Relaxed surfaces of AgBi2Te4 (R-3m)

Miller indices refer to the conventional cell with roughly a = 4.3 Å, c = 40.9 Å. A slab's termination, or an adsorbate's site, needn't be the most stable one. Unless it was free, the lattice is the bulk crystal's, which may come from another functional.

A (0001) slab with CO added as an adsorbate (Ag3Bi6COTe12), relaxed in RPBE with the first 15 atoms held:
23
Lattice="0 7.5133 0 -6.5067 3.7567 0 0 0 25.3097" pbc="T T F"
Te 0 0 5.829
Te -2.169 3.757 5.829
Te -4.338 7.513 5.829
Bi -4.338 2.504 7.637
Bi 0 2.504 7.637
Bi -2.169 6.261 7.637
Te -2.169 1.252 9.75
Te -4.338 5.009 9.75
Te 0 5.009 9.75
Ag 0 0 11.405
Ag -2.169 3.757 11.405
Ag -4.338 7.513 11.405
Te -4.338 2.504 13.06
Te 0 2.504 13.06
Te -2.169 6.261 13.06
Bi -2.17 1.254 15.177
Bi -4.34 5.01 15.17
Bi -0.001 5.01 15.18
Te 0 0.002 16.985
Te -2.17 3.757 16.984
Te -4.338 7.512 16.984
C -6.451 11.194 21.726
O -6.493 4.649 22.327

A (0001) slab with CO2H added as an adsorbate (Ag3Bi6CHO2Te12), relaxed in RPBE with the first 15 atoms held:
25
Lattice="0 7.5133 0 -6.5067 3.7567 0 0 0 25.3097" pbc="T T F"
Te 0 0 5.829
Te -2.169 3.757 5.829
Te -4.338 7.513 5.829
Bi -4.338 2.504 7.637
Bi 0 2.504 7.637
Bi -2.169 6.261 7.637
Te -2.169 1.252 9.75
Te -4.338 5.009 9.75
Te 0 5.009 9.75
Ag 0 0 11.405
Ag -2.169 3.757 11.405
Ag -4.338 7.513 11.405
Te -4.338 2.504 13.06
Te 0 2.504 13.06
Te -2.169 6.261 13.06
Bi -2.319 1.362 15.03
Bi -0.011 4.868 15.13
Bi -4.241 5.085 15.134
Te -2.174 3.744 16.963
Te -6.497 3.76 16.993
Te -4.331 7.516 16.974
H -5.314 5.395 19.029
C -5.86 3.562 19.179
O -5.355 4.69 19.71
O -6.001 10.048 19.776
